Relaxed structures: Ia-3 Sc2O3(100) on P21 HfZrO4(001) [ferroelectric hafnia (100)]

1 cell of Sc2O3(100) on 4 of HfZrO4(001), with [010] along [100]; the film is strained by +2.8% and +2.4% in the plane and −2.4% along its normal. The learned potential PET-MAD placed the film on the substrate, for up to three pairs of terminations. DFT then relaxed up to 6 Å on each side of the interface, with the rest of the substrate held and the rest of the film rigid, and the same atoms of each slab alone.

The interface (32 Hf, 224 O, 64 Sc and 32 Zr atoms), relaxed in r2SCAN+rVV10:
352
Lattice="10.0787 0 0 0 10.1206 0 0 0 56" pbc="T T F"
O 5.006 1.251 6.968
O 10.046 1.251 6.968
O 5.006 6.311 6.968
O 10.046 6.311 6.968
O 2.551 3.938 7.142
O 7.59 3.938 7.142
O 2.551 8.998 7.142
O 7.59 8.998 7.142
Zr 3.819 2.526 7.925
Zr 8.859 2.526 7.925
Zr 3.819 7.587 7.925
Zr 8.859 7.587 7.925
Zr 1.22 0.051 8.076
Zr 6.26 0.051 8.076
Zr 1.22 5.111 8.076
Zr 6.26 5.111 8.076
O 2.286 1.614 8.778
O 7.326 1.614 8.778
O 2.286 6.674 8.778
O 7.326 6.674 8.778
O 4.958 3.786 9.049
O 9.998 3.786 9.049
O 4.958 8.847 9.049
O 9.998 8.847 9.049
O 4.916 1.265 9.572
O 9.955 1.265 9.572
O 4.916 6.325 9.572
O 9.955 6.325 9.572
O 2.312 4.186 9.896
O 7.351 4.186 9.896
O 2.312 9.246 9.896
O 7.351 9.246 9.896
Hf 1.201 2.529 10.503
Hf 6.24 2.529 10.503
Hf 1.201 7.589 10.503
Hf 6.24 7.589 10.503
Hf 3.86 0.02 10.821
Hf 8.899 0.02 10.821
Hf 3.86 5.081 10.821
Hf 8.899 5.081 10.821
O 2.828 1.747 11.397
O 7.867 1.747 11.397
O 2.828 6.807 11.397
O 7.867 6.807 11.397
O 0.189 3.791 11.806
O 5.228 3.791 11.806
O 0.189 8.852 11.806
O 5.228 8.852 11.806
O 0.182 1.266 12.123
O 5.221 1.266 12.123
O 0.182 6.327 12.123
O 5.221 6.327 12.123
O 2.894 4.362 12.609
O 7.934 4.362 12.609
O 2.894 9.422 12.609
O 7.934 9.422 12.609
Zr 3.859 2.51 13.14
Zr 8.898 2.51 13.14
Zr 3.859 7.57 13.14
Zr 8.898 7.57 13.14
Zr 1.175 5.04 13.47
Zr 6.215 5.04 13.47
Zr 1.175 10.1 13.47
Zr 6.215 10.1 13.47
O 2.14 1.832 14
O 7.179 1.832 14
O 2.14 6.892 14
O 7.179 6.892 14
O 4.842 3.784 14.543
O 9.881 3.784 14.543
O 4.842 8.844 14.543
O 9.881 8.844 14.543
O 4.833 1.252 14.713
O 9.872 1.252 14.713
O 4.833 6.313 14.713
O 9.872 6.313 14.713
O 2.173 4.335 15.238
O 7.212 4.335 15.238
O 2.173 9.395 15.238
O 7.212 9.395 15.238
Hf 1.164 2.516 15.76
Hf 6.203 2.516 15.76
Hf 1.164 7.576 15.76
Hf 6.203 7.576 15.76
Hf 3.871 5.046 16.096
Hf 8.91 5.046 16.096
Hf 3.871 10.106 16.096
Hf 8.91 10.106 16.096
O 2.862 1.805 16.618
O 7.901 1.805 16.618
O 2.862 6.865 16.618
O 7.901 6.865 16.618
O 0.202 3.782 17.143
O 5.241 3.782 17.143
O 0.202 8.843 17.143
O 5.241 8.843 17.143
O 0.193 1.254 17.313
O 5.232 1.254 17.313
O 0.193 6.314 17.313
O 5.232 6.314 17.313
O 2.895 4.362 17.856
O 7.935 4.362 17.856
O 2.895 9.422 17.856
O 7.935 9.422 17.856
Zr 3.86 2.51 18.386
Zr 8.899 2.51 18.386
Zr 3.86 7.57 18.386
Zr 8.899 7.57 18.386
Zr 1.176 5.04 18.717
Zr 6.216 5.04 18.717
Zr 1.176 10.1 18.717
Zr 6.216 10.1 18.717
O 2.141 1.832 19.247
O 7.18 1.832 19.247
O 2.141 6.892 19.247
O 7.18 6.892 19.247
O 4.843 3.784 19.79
O 9.882 3.784 19.79
O 4.843 8.844 19.79
O 9.882 8.844 19.79
O 4.834 1.252 19.96
O 9.873 1.252 19.96
O 4.834 6.313 19.96
O 9.873 6.313 19.96
O 2.174 4.335 20.485
O 7.213 4.335 20.485
O 2.174 9.395 20.485
O 7.213 9.395 20.485
Hf 1.165 2.516 21.007
Hf 6.204 2.516 21.007
Hf 1.165 7.576 21.007
Hf 6.204 7.576 21.007
Hf 3.872 5.046 21.343
Hf 8.912 5.046 21.343
Hf 3.872 10.106 21.343
Hf 8.912 10.106 21.343
O 2.863 1.805 21.865
O 7.902 1.805 21.865
O 2.863 6.865 21.865
O 7.902 6.865 21.865
O 0.218 3.798 22.347
O 5.234 3.787 22.339
O 0.191 8.849 22.36
O 5.234 8.853 22.371
O 5.218 6.328 22.544
O 0.167 6.312 22.639
O 0.182 1.267 22.654
O 5.232 1.257 22.696
O 7.915 4.298 23.003
O 2.893 4.316 23.12
O 2.86 9.38 23.069
O 7.904 9.374 23.121
Zr 3.857 7.586 23.642
Zr 3.881 2.539 23.676
Zr 8.874 2.55 23.666
Zr 8.854 7.565 23.665
Zr 6.233 5.06 23.867
Zr 1.192 5.042 23.98
Zr 1.188 10.077 23.959
Zr 6.244 10.08 24.065
O 2.188 6.806 24.532
O 7.202 6.81 24.515
O 2.349 1.629 24.645
O 7.382 1.61 24.682
O 10.021 3.715 24.918
O 4.986 3.777 24.917
O 4.875 8.838 24.983
O 9.918 8.809 24.952
O 4.845 6.286 25.188
O 10.003 1.196 25.419
O 7.419 4.127 25.41
O 9.966 6.24 25.436
O 5.018 1.233 25.571
O 2.292 9.168 25.646
O 2.294 4.147 25.788
O 7.25 9.179 25.854
Hf 1.264 2.514 26.337
Hf 1.189 7.611 26.284
Hf 6.427 2.658 26.45
Hf 6.134 7.487 26.411
Hf 3.973 4.992 26.517
Hf 3.784 10.106 26.542
Hf 8.866 10.063 26.531
Hf 8.753 4.948 26.596
O 7.787 6.618 27.107
O 2.572 6.573 27.27
O 4.862 3.463 27.41
O 2.296 1.132 27.454
O 7.778 1.373 27.456
O 10.016 3.495 27.478
O 4.796 8.786 27.612
O 0.181 9.012 27.558
O 5.175 6.137 27.769
O 7.443 3.953 27.874
Sc 8.752 2.799 29.045
Sc 3.706 7.192 28.982
Sc 6.179 4.925 29.267
Sc 1.172 10.037 29.319
O 9.6 1.143 29.837
O 2.819 8.803 29.826
O 4.763 3.689 30.13
O 2.388 6.105 30.062
O 7.621 6.223 30.081
O 10.035 3.866 30.157
O 4.986 6.37 30.427
O 7.408 3.553 30.478
O 2.176 1.149 30.586
O 0.17 8.808 30.578
Sc 3.618 4.972 31.241
Sc 0.838 2.497 31.329
Sc 8.758 4.984 31.265
Sc 1.5 7.441 31.287
Sc 6.537 7.23 31.41
Sc 3.486 10.01 31.399
Sc 8.923 10.053 31.398
Sc 5.859 2.703 31.458
O 7.41 1.286 32.177
O 2.364 3.571 32.22
O 10.034 6.385 32.213
O 4.992 8.64 32.169
O 4.676 1.273 32.511
O 7.725 8.659 32.484
O 0.057 0.907 32.622
O 2.265 9.034 32.616
O 5.062 4.065 32.691
O 7.322 5.89 32.677
O 2.662 6.313 32.744
O 9.741 3.632 32.792
Sc 6.201 10.025 33.269
Sc 1.155 4.975 33.382
Sc 8.712 2.097 33.728
Sc 3.643 2.829 33.714
Sc 8.747 7.122 33.708
Sc 3.683 7.844 33.718
Sc 1.158 10.029 34.103
Sc 6.194 4.974 34.151
O 2.672 1.258 34.733
O 7.713 3.634 34.732
O 4.673 6.309 34.731
O 9.713 8.687 34.733
O 7.305 0.888 34.858
O 2.256 3.99 34.861
O 0.052 5.954 34.861
O 5.081 9.055 34.859
O 10.026 1.314 35.245
O 4.99 3.567 35.244
O 7.397 6.376 35.246
O 2.361 8.63 35.244
Sc 1.506 2.44 36.123
Sc 6.546 2.441 36.123
Sc 3.674 4.969 36.123
Sc 8.715 4.971 36.122
Sc 0.802 7.506 36.123
Sc 5.841 7.504 36.122
Sc 3.673 10.034 36.121
Sc 8.713 10.034 36.125
O 4.989 1.314 37.001
O 10.03 3.568 37.001
O 2.357 6.376 36.999
O 7.4 8.629 37.002
O 2.268 0.887 37.388
O 7.296 3.991 37.384
O 5.09 5.954 37.385
O 0.043 9.058 37.386
O 7.713 1.257 37.512
O 2.674 3.633 37.514
O 9.713 6.312 37.514
O 4.671 8.687 37.512
Sc 1.154 4.971 38.175
Sc 6.193 10.033 38.176
Sc 3.673 2.077 38.526
Sc 8.713 2.805 38.525
Sc 3.671 7.137 38.525
Sc 8.714 7.866 38.525
Sc 6.193 4.973 38.875
Sc 1.155 10.032 38.876
O 9.713 1.248 39.536
O 4.674 3.626 39.538
O 7.711 6.318 39.538
O 2.674 8.694 39.537
O 5.091 0.894 39.666
O 0.042 3.995 39.664
O 2.265 5.948 39.663
O 7.295 9.051 39.666
O 7.401 3.57 40.05
O 4.987 6.374 40.05
O 10.029 8.628 40.049
O 2.358 1.316 40.051
Sc 0.801 2.443 40.927
Sc 5.842 2.446 40.929
Sc 3.674 4.974 40.93
Sc 8.713 4.973 40.926
Sc 1.507 7.501 40.928
Sc 6.546 7.501 40.928
Sc 3.676 10.032 40.927
Sc 8.713 10.03 40.929
O 7.397 1.316 41.804
O 2.361 3.569 41.808
O 10.028 6.374 41.806
O 4.99 8.628 41.806
O 0.05 0.894 42.19
O 5.082 3.997 42.191
O 7.307 5.948 42.193
O 2.256 9.052 42.19
O 4.673 1.252 42.319
O 9.711 3.627 42.318
O 2.674 6.318 42.317
O 7.714 8.693 42.319
Sc 6.192 10.032 42.918
Sc 1.152 4.972 42.956
Sc 8.74 2.065 43.325
Sc 3.681 2.773 43.328
Sc 8.704 7.17 43.329
Sc 3.643 7.879 43.326
Sc 1.153 10.033 43.647
Sc 6.194 4.972 43.765
O 2.631 1.245 44.279
O 9.755 8.701 44.279
O 7.355 0.835 44.365
O 5.031 9.11 44.366
O 7.723 3.609 44.538
O 2.275 3.969 44.453
O 0.032 5.977 44.453
O 4.665 6.338 44.54
O 10.041 1.346 44.821
O 2.347 8.601 44.821
O 4.995 3.623 44.88
O 7.395 6.324 44.878
Sc 6.538 2.164 45.62
Sc 3.533 4.935 45.632
Sc 8.854 5.01 45.635
Sc 5.849 7.784 45.621
Sc 1.51 2.32 45.719
Sc 0.796 7.626 45.718
Sc 8.756 0.017 45.827
Sc 3.628 9.93 45.829
O 4.932 1.286 46.371
O 0.164 3.722 46.437
O 2.145 6.224 46.431
O 7.456 8.657 46.374
O 2.344 0.992 46.984
O 7.613 1.244 46.991
O 4.774 8.704 46.994
O 10.046 8.959 46.979
O 2.883 3.796 47.299
O 9.505 6.153 47.301
Sc 1.154 4.975 47.512
Sc 3.814 1.982 47.887
Sc 8.579 7.972 47.892
Sc 6.194 10.036 47.997
O 5.003 1.107 49.043
O 7.381 8.845 49.044

The strained slab of Ia-3 Sc2O3(100) alone (96 O and 64 Sc atoms), relaxed in r2SCAN+rVV10:
160
Lattice="10.0787 0 0 0 10.1206 0 0 0 34.56" pbc="T T F"
O 7.384 3.806 6.753
O 4.981 6.139 6.753
Sc 6.182 4.972 7.8
Sc 8.58 2.919 7.896
Sc 3.786 7.025 7.898
Sc 1.145 10.032 8.269
O 9.498 1.104 8.528
O 2.872 8.843 8.525
O 4.761 3.636 8.811
O 10.033 3.905 8.825
O 2.332 6.039 8.824
O 7.603 6.306 8.812
O 2.123 1.151 9.373
O 7.449 3.586 9.427
O 4.916 6.355 9.427
O 0.164 8.791 9.37
Sc 3.62 4.872 9.974
Sc 8.743 5.069 9.975
Sc 0.778 2.558 10.08
Sc 1.505 7.383 10.082
Sc 5.838 2.721 10.18
Sc 6.527 7.22 10.181
Sc 3.512 9.992 10.165
Sc 8.854 10.069 10.164
O 7.385 1.262 10.929
O 4.979 8.678 10.93
O 2.331 3.539 10.983
O 10.032 6.402 10.984
O 4.653 1.277 11.27
O 7.712 8.663 11.27
O 0.025 0.912 11.36
O 5.025 4.051 11.436
O 7.339 5.89 11.437
O 2.261 9.026 11.36
O 9.733 3.637 11.523
O 2.631 6.301 11.523
Sc 6.183 10.03 12.038
Sc 1.143 4.97 12.152
Sc 8.692 2.105 12.472
Sc 3.633 2.814 12.47
Sc 8.731 7.125 12.473
Sc 3.673 7.833 12.472
Sc 1.142 10.03 12.849
Sc 6.183 4.969 12.886
O 2.661 1.255 13.488
O 7.703 3.631 13.488
O 4.662 6.306 13.486
O 9.703 8.684 13.489
O 7.294 0.885 13.613
O 2.245 3.987 13.616
O 0.041 5.951 13.617
O 5.071 9.052 13.614
O 10.015 1.311 14
O 4.979 3.565 14
O 7.387 6.373 14.001
O 2.351 8.627 14
Sc 1.496 2.437 14.879
Sc 6.536 2.438 14.879
Sc 3.663 4.966 14.879
Sc 8.704 4.969 14.878
Sc 0.791 7.503 14.879
Sc 5.83 7.501 14.877
Sc 3.663 10.031 14.876
Sc 8.702 10.031 14.88
O 4.978 1.311 15.756
O 10.019 3.565 15.757
O 2.347 6.373 15.755
O 7.389 8.626 15.758
O 2.257 0.885 16.143
O 7.285 3.988 16.14
O 5.079 5.951 16.14
O 0.032 9.055 16.141
O 7.703 1.254 16.267
O 2.664 3.63 16.269
O 9.702 6.309 16.27
O 4.661 8.684 16.268
Sc 1.143 4.968 16.93
Sc 6.182 10.03 16.931
Sc 3.663 2.074 17.281
Sc 8.702 2.803 17.28
Sc 3.66 7.134 17.28
Sc 8.703 7.863 17.281
Sc 6.182 4.97 17.631
Sc 1.144 10.03 17.631
O 9.702 1.246 18.291
O 4.663 3.623 18.294
O 7.7 6.315 18.294
O 2.663 8.691 18.293
O 5.08 0.891 18.422
O 0.031 3.992 18.42
O 2.255 5.945 18.419
O 7.284 9.048 18.421
O 2.347 1.313 18.807
O 7.39 3.567 18.805
O 4.976 6.372 18.805
O 10.018 8.625 18.805
Sc 0.79 2.441 19.682
Sc 5.831 2.443 19.684
Sc 3.663 4.971 19.686
Sc 8.702 4.971 19.681
Sc 1.496 7.498 19.684
Sc 6.535 7.498 19.684
Sc 3.665 10.029 19.683
Sc 8.703 10.027 19.684
O 7.386 1.313 20.56
O 2.35 3.566 20.563
O 10.017 6.371 20.561
O 4.979 8.625 20.562
O 0.039 0.891 20.945
O 5.072 3.994 20.947
O 7.296 5.945 20.948
O 2.245 9.049 20.945
O 4.663 1.249 21.075
O 9.7 3.624 21.073
O 2.663 6.315 21.073
O 7.703 8.69 21.074
Sc 1.141 4.97 21.711
Sc 6.181 10.03 21.674
Sc 8.73 2.062 22.081
Sc 3.67 2.77 22.083
Sc 8.693 7.167 22.084
Sc 3.633 7.876 22.082
Sc 1.143 10.03 22.402
Sc 6.183 4.969 22.52
O 2.62 1.242 23.035
O 9.745 8.699 23.035
O 7.344 0.832 23.121
O 5.02 9.107 23.122
O 2.264 3.966 23.208
O 0.022 5.974 23.209
O 7.713 3.606 23.294
O 4.655 6.335 23.296
O 10.03 1.343 23.576
O 4.984 3.62 23.635
O 7.384 6.321 23.634
O 2.336 8.598 23.577
Sc 6.527 2.161 24.376
Sc 3.522 4.932 24.388
Sc 8.843 5.007 24.39
Sc 5.838 7.781 24.377
Sc 1.499 2.317 24.475
Sc 0.786 7.624 24.474
Sc 8.746 0.014 24.582
Sc 3.618 9.927 24.585
O 4.922 1.283 25.127
O 7.445 8.654 25.13
O 0.153 3.719 25.192
O 2.134 6.222 25.186
O 2.333 0.989 25.739
O 7.602 1.241 25.746
O 4.763 8.701 25.749
O 10.035 8.956 25.735
O 2.873 3.793 26.055
O 9.495 6.15 26.057
Sc 1.143 4.973 26.268
Sc 3.804 1.979 26.643
Sc 8.568 7.969 26.647
Sc 6.183 10.033 26.753
O 4.993 1.104 27.799
O 7.37 8.842 27.799

The interface (32 Hf, 224 O, 64 Sc and 32 Zr atoms), relaxed in r2SCAN+rVV10:
352
Lattice="10.0787 0 0 0 10.1206 0 0 0 56" pbc="T T F"
O 0.007 1.216 6.965
O 5.047 1.216 6.965
O 0.007 6.276 6.965
O 5.047 6.276 6.965
O 2.485 3.902 7.155
O 7.525 3.902 7.155
O 2.485 8.962 7.155
O 7.525 8.962 7.155
Hf 1.207 2.496 7.894
Hf 6.246 2.496 7.894
Hf 1.207 7.556 7.894
Hf 6.246 7.556 7.894
Hf 3.809 0.032 8.077
Hf 8.849 0.032 8.077
Hf 3.809 5.092 8.077
Hf 8.849 5.092 8.077
O 2.71 1.572 8.761
O 7.749 1.572 8.761
O 2.71 6.633 8.761
O 7.749 6.633 8.761
O 0.101 3.769 9.002
O 5.141 3.769 9.002
O 0.101 8.83 9.002
O 5.141 8.83 9.002
O 0.096 1.246 9.548
O 5.136 1.246 9.548
O 0.096 6.306 9.548
O 5.136 6.306 9.548
O 2.776 4.206 9.89
O 7.816 4.206 9.89
O 2.776 9.267 9.89
O 7.816 9.267 9.89
Zr 3.832 2.51 10.505
Zr 8.871 2.51 10.505
Zr 3.832 7.57 10.505
Zr 8.871 7.57 10.505
Zr 1.189 0.005 10.796
Zr 6.229 0.005 10.796
Zr 1.189 5.065 10.796
Zr 6.229 5.065 10.796
O 2.172 1.769 11.386
O 7.212 1.769 11.386
O 2.172 6.83 11.386
O 7.212 6.83 11.386
O 4.861 3.786 11.819
O 9.9 3.786 11.819
O 4.861 8.846 11.819
O 9.9 8.846 11.819
O 4.843 1.26 12.124
O 9.882 1.26 12.124
O 4.843 6.321 12.124
O 9.882 6.321 12.124
O 2.172 4.335 12.602
O 7.211 4.335 12.602
O 2.172 9.395 12.602
O 7.211 9.395 12.602
Hf 1.163 2.516 13.124
Hf 6.202 2.516 13.124
Hf 1.163 7.576 13.124
Hf 6.202 7.576 13.124
Hf 3.87 5.046 13.46
Hf 8.909 5.046 13.46
Hf 3.87 10.106 13.46
Hf 8.909 10.106 13.46
O 2.861 1.805 13.982
O 7.9 1.805 13.982
O 2.861 6.865 13.982
O 7.9 6.865 13.982
O 0.201 3.782 14.507
O 5.24 3.782 14.507
O 0.201 8.843 14.507
O 5.24 8.843 14.507
O 0.192 1.254 14.677
O 5.231 1.254 14.677
O 0.192 6.314 14.677
O 5.231 6.314 14.677
O 2.894 4.362 15.22
O 7.934 4.362 15.22
O 2.894 9.422 15.22
O 7.934 9.422 15.22
Zr 3.859 2.51 15.75
Zr 8.898 2.51 15.75
Zr 3.859 7.57 15.75
Zr 8.898 7.57 15.75
Zr 1.175 5.04 16.08
Zr 6.215 5.04 16.08
Zr 1.175 10.1 16.08
Zr 6.215 10.1 16.08
O 2.14 1.832 16.611
O 7.179 1.832 16.611
O 2.14 6.892 16.611
O 7.179 6.892 16.611
O 4.842 3.784 17.154
O 9.881 3.784 17.154
O 4.842 8.844 17.154
O 9.881 8.844 17.154
O 4.833 1.252 17.323
O 9.872 1.252 17.323
O 4.833 6.313 17.323
O 9.872 6.313 17.323
O 2.173 4.335 17.849
O 7.212 4.335 17.849
O 2.173 9.395 17.849
O 7.212 9.395 17.849
Hf 1.164 2.516 18.371
Hf 6.203 2.516 18.371
Hf 1.164 7.576 18.371
Hf 6.203 7.576 18.371
Hf 3.871 5.046 18.706
Hf 8.91 5.046 18.706
Hf 3.871 10.106 18.706
Hf 8.91 10.106 18.706
O 2.862 1.805 19.228
O 7.901 1.805 19.228
O 2.862 6.865 19.228
O 7.901 6.865 19.228
O 0.202 3.782 19.754
O 5.241 3.782 19.754
O 0.202 8.843 19.754
O 5.241 8.843 19.754
O 0.193 1.254 19.924
O 5.232 1.254 19.924
O 0.193 6.314 19.924
O 5.232 6.314 19.924
O 2.895 4.362 20.466
O 7.935 4.362 20.466
O 2.895 9.422 20.466
O 7.935 9.422 20.466
Zr 3.86 2.51 20.997
Zr 8.899 2.51 20.997
Zr 3.86 7.57 20.997
Zr 8.899 7.57 20.997
Zr 1.176 5.04 21.327
Zr 6.216 5.04 21.327
Zr 1.176 10.1 21.327
Zr 6.216 10.1 21.327
O 2.141 1.832 21.858
O 7.18 1.832 21.858
O 2.141 6.892 21.858
O 7.18 6.892 21.858
O 4.855 8.85 22.336
O 9.872 8.857 22.349
O 4.853 3.796 22.369
O 9.894 3.794 22.363
O 4.847 1.266 22.552
O 9.897 1.252 22.647
O 4.829 6.319 22.709
O 9.875 6.327 22.662
O 2.194 9.333 22.998
O 2.2 4.297 23.115
O 7.243 4.301 23.061
O 7.222 9.352 23.111
Hf 1.206 2.518 23.645
Hf 6.207 2.536 23.625
Hf 1.178 7.613 23.639
Hf 6.192 7.609 23.646
Hf 3.853 0.002 23.862
Hf 8.891 0 23.981
Hf 8.889 5.028 23.961
Hf 3.834 5.039 24.059
O 2.83 1.719 24.498
O 7.848 1.728 24.522
O 7.686 6.678 24.642
O 2.65 6.665 24.67
O 0.169 3.771 24.922
O 5.207 3.784 24.949
O 0.101 8.812 24.901
O 5.121 8.844 24.885
O 5.212 1.232 25.159
O 0.104 1.21 25.382
O 0.051 6.279 25.375
O 2.719 9.23 25.419
O 5.035 6.288 25.527
O 7.811 4.134 25.628
O 2.852 4.157 25.83
O 7.834 9.258 25.767
Zr 8.898 2.57 26.288
Zr 8.816 7.596 26.337
Zr 3.928 2.436 26.392
Zr 3.67 7.732 26.448
Zr 1.228 5.044 26.511
Zr 6.299 5.072 26.522
Zr 6.12 10.069 26.502
Zr 1.33 10.037 26.567
O 2.259 1.612 27.122
O 7.504 1.554 27.287
O 5.278 8.495 27.379
O 7.813 6.193 27.47
O 2.303 6.465 27.479
O 0.077 8.575 27.475
O 5.292 3.748 27.602
O 9.895 4.008 27.552
O 4.895 1.083 27.765
O 2.65 9.054 27.886
Sc 6.353 2.18 28.98
Sc 1.323 7.911 29.057
Sc 8.885 5.037 29.313
Sc 3.855 10.068 29.291
O 7.239 3.793 29.831
O 0.455 6.266 29.845
O 7.666 1.098 30.069
O 2.425 1.239 30.089
O 5.28 8.82 30.126
O 0.023 8.986 30.149
O 5.064 1.383 30.43
O 2.642 8.689 30.498
O 9.884 3.807 30.581
O 7.878 6.271 30.58
Sc 6.43 10.095 31.243
Sc 8.547 2.446 31.287
Sc 9.213 7.622 31.324
Sc 1.284 10.112 31.269
Sc 3.514 2.243 31.421
Sc 6.568 5.013 31.395
Sc 1.125 5.055 31.402
Sc 4.194 7.829 31.461
O 0.013 1.391 32.217
O 5.058 3.647 32.172
O 2.642 6.413 32.179
O 7.686 8.694 32.219
O 2.326 3.666 32.492
O 5.378 6.399 32.51
O 7.785 4.04 32.618
O 9.991 6.035 32.624
O 2.728 0.898 32.681
O 7.385 1.317 32.747
O 4.989 9.191 32.693
O 0.307 8.76 32.789
Sc 3.851 5.034 33.271
Sc 8.892 10.101 33.384
Sc 1.301 2.127 33.71
Sc 6.367 2.852 33.721
Sc 1.337 7.225 33.728
Sc 6.407 7.955 33.717
Sc 8.89 5.036 34.105
Sc 3.856 10.101 34.153
O 5.376 1.317 34.734
O 0.334 3.692 34.734
O 7.376 6.384 34.734
O 2.336 8.762 34.732
O 9.997 0.96 34.862
O 4.967 4.063 34.859
O 2.744 6.016 34.86
O 7.793 9.117 34.863
O 2.652 1.383 35.245
O 7.689 3.636 35.246
O 0.024 6.441 35.246
O 5.06 8.695 35.247
Sc 4.209 2.509 36.124
Sc 9.248 2.51 36.125
Sc 1.336 5.037 36.122
Sc 6.376 5.037 36.126
Sc 3.503 7.567 36.123
Sc 8.543 7.565 36.125
Sc 1.337 10.102 36.125
Sc 6.377 10.1 36.124
O 7.692 1.382 37.002
O 2.651 3.637 37.002
O 5.063 6.442 37.004
O 0.02 8.695 37.001
O 4.958 0.959 37.386
O 10.009 4.063 37.389
O 7.784 6.013 37.387
O 2.752 9.117 37.386
O 0.337 1.317 37.515
O 5.376 3.693 37.513
O 2.334 6.384 37.514
O 7.375 8.759 37.515
Sc 3.855 5.038 38.177
Sc 8.896 10.1 38.176
Sc 6.375 2.145 38.526
Sc 1.336 2.874 38.527
Sc 6.376 7.205 38.527
Sc 1.333 7.934 38.526
Sc 8.896 5.039 38.877
Sc 3.856 10.098 38.876
O 2.337 1.324 39.54
O 7.375 3.702 39.537
O 0.337 6.377 39.539
O 5.374 8.753 39.539
O 7.783 0.955 39.665
O 2.754 4.056 39.668
O 4.957 6.02 39.667
O 10.007 9.123 39.664
O 5.063 1.381 40.051
O 0.021 3.635 40.052
O 7.691 6.443 40.051
O 2.649 8.697 40.051
Sc 3.504 2.505 40.93
Sc 8.542 2.507 40.928
Sc 1.338 5.039 40.929
Sc 6.376 5.042 40.93
Sc 4.208 7.571 40.93
Sc 9.248 7.57 40.93
Sc 1.336 10.097 40.931
Sc 6.375 10.098 40.927
O 0.023 1.382 41.809
O 5.059 3.635 41.806
O 2.653 6.443 41.808
O 7.69 8.697 41.807
O 2.745 0.953 42.192
O 7.791 4.056 42.191
O 9.998 6.019 42.191
O 4.97 9.123 42.194
O 7.373 1.324 42.319
O 2.336 3.699 42.321
O 5.376 6.378 42.32
O 0.337 8.754 42.319
Sc 3.855 5.039 42.92
Sc 8.893 10.099 42.957
Sc 1.343 2.177 43.329
Sc 6.403 2.885 43.327
Sc 1.306 7.192 43.328
Sc 6.367 7.901 43.33
Sc 8.895 5.038 43.648
Sc 3.857 10.099 43.766
O 0.293 3.705 44.28
O 7.418 6.37 44.281
O 5.017 4.115 44.367
O 2.693 5.961 44.368
O 10.016 0.982 44.454
O 5.386 1.342 44.539
O 2.328 8.733 44.541
O 7.774 9.094 44.454
O 7.704 3.604 44.822
O 0.009 6.47 44.823
O 2.657 1.328 44.881
O 5.057 8.747 44.88
Sc 1.196 0.015 45.634
Sc 4.201 2.787 45.621
Sc 3.512 7.287 45.623
Sc 6.517 10.061 45.636
Sc 9.251 2.63 45.721
Sc 8.538 7.444 45.719
Sc 6.419 4.934 45.828
Sc 1.291 5.141 45.831
O 7.905 1.228 46.438
O 2.595 3.664 46.372
O 5.119 6.414 46.375
O 9.886 8.847 46.432
O 5.275 3.707 46.992
O 0.007 3.958 46.985
O 7.708 6.112 46.98
O 2.437 6.367 46.995
O 0.546 1.155 47.301
O 7.168 8.918 47.303
Sc 8.895 10.096 47.514
Sc 1.477 2.968 47.888
Sc 6.241 7.099 47.893
Sc 3.856 5.035 47.999
O 2.666 3.843 49.045
O 5.044 6.226 49.045
